Relaxed surfaces of ScMoB4 (Immm)

Miller indices refer to the conventional cell with roughly a = 3.1 Å, b = 5.3 Å, c = 6.7 Å. A slab's termination, or an adsorbate's site, needn't be the most stable one. Unless it was free, the lattice is the bulk crystal's, which may come from another functional.

A (001) slab (12 B, 3 Mo and 3 Sc atoms), relaxed in RPBE with the first 8 atoms held:
18
Lattice="3.1039 0 0 0 5.3414 0 0 0 23.3235" pbc="T T F"
Sc 0 0 6.116
Mo 1.552 2.671 6.492
B 1.552 0.868 7.863
B 0 1.783 7.896
B 0 3.559 7.896
B 1.552 4.474 7.863
Mo 0 0 9.565
Sc 1.552 2.671 9.565
B 1.552 0.876 11.243
B 0 1.791 11.243
B 0 3.55 11.243
B 1.552 4.466 11.243
Mo 1.552 2.671 12.87
Sc 0 0 12.973
B 1.552 0.918 14.531
B 1.552 4.424 14.531
B 0 1.822 14.569
B 0 3.519 14.569

A (001) slab (12 B, 3 Mo and 3 Sc atoms), relaxed in RPBE with the first 10 atoms held:
18
Lattice="3.1039 0 0 0 5.3414 0 0 0 23.3235" pbc="T T F"
B 0 1.822 6.25
B 0 3.519 6.25
B 1.552 0.918 6.287
B 1.552 4.424 6.287
Sc 0 0 7.844
Mo 1.552 2.671 7.95
B 1.552 0.878 9.565
B 0 1.792 9.585
B 0 3.549 9.585
B 1.552 4.463 9.565
Sc 1.552 2.671 11.233
Mo 0 0 11.285
B 0 1.784 12.921
B 0 3.558 12.921
B 1.552 0.868 12.958
B 1.552 4.473 12.958
Mo 1.552 2.671 14.321
Sc 0 0 14.7

A (001) slab with S added as an adsorbate (24 B, 6 Mo, 1 S and 6 Sc atoms), relaxed in RPBE with the first 20 atoms held:
37
Lattice="3.1039 5.3414 0 -3.1039 5.3414 0 0 0 23.3235" pbc="T T F"
B 0 1.822 6.25
B 0 3.519 6.25
B 0 7.163 6.25
B 0 8.861 6.25
B -1.552 4.424 6.287
B 1.552 4.424 6.287
B -1.552 6.259 6.287
B 1.552 6.259 6.287
Sc 0 0 7.844
Sc 0 5.341 7.844
Mo -1.552 2.671 7.95
Mo 1.552 2.671 7.95
B 0 1.792 9.585
B 0 3.549 9.585
B -1.552 4.463 9.565
B 1.552 4.463 9.565
B -1.552 6.22 9.565
B 1.552 6.22 9.565
B 0 7.134 9.585
B 0 8.89 9.585
Sc -1.549 2.671 11.235
Sc 1.549 2.671 11.235
Mo 0 5.354 11.283
Mo 0 10.67 11.283
B 0 1.776 12.919
B 0 3.566 12.919
B 0 7.128 12.902
B 0 8.896 12.902
B -1.547 4.475 12.957
B 1.547 4.475 12.958
B -1.557 6.207 12.957
B 1.557 6.207 12.957
Mo -1.547 8.012 14.36
Mo 1.547 8.012 14.36
Sc 0 5.384 14.712
Sc 0 10.64 14.713
S 0.001 8.015 16.194

A (001) slab with S added as an adsorbate (24 B, 6 Mo, 1 S and 6 Sc atoms), relaxed in RPBE with the first 20 atoms held:
37
Lattice="3.1039 5.3414 0 -3.1039 5.3414 0 0 0 23.3235" pbc="T T F"
B 0 1.822 6.25
B 0 3.519 6.25
B 0 7.163 6.25
B 0 8.861 6.25
B -1.552 4.424 6.287
B 1.552 4.424 6.287
B -1.552 6.259 6.287
B 1.552 6.259 6.287
Sc 0 0 7.844
Sc 0 5.341 7.844
Mo -1.552 2.671 7.95
Mo 1.552 2.671 7.95
B 0 1.792 9.585
B 0 3.549 9.585
B -1.552 4.463 9.565
B 1.552 4.463 9.565
B -1.552 6.22 9.565
B 1.552 6.22 9.565
B 0 7.134 9.585
B 0 8.89 9.585
Sc -1.552 2.674 11.237
Sc -1.552 8.008 11.235
Mo 0.002 5.344 11.286
Mo 3.102 5.344 11.286
B 0 1.786 12.925
B -0.005 3.552 12.928
B 1.552 6.212 12.923
B 0 7.127 12.925
B 0.005 8.894 12.928
B -1.552 4.476 12.958
B 1.552 4.477 12.961
B -1.552 6.204 12.972
Mo 1.552 2.689 14.317
Mo 1.552 7.98 14.362
Sc 0.016 5.339 14.714
Sc 3.088 5.339 14.714
S 1.552 6.613 16.346
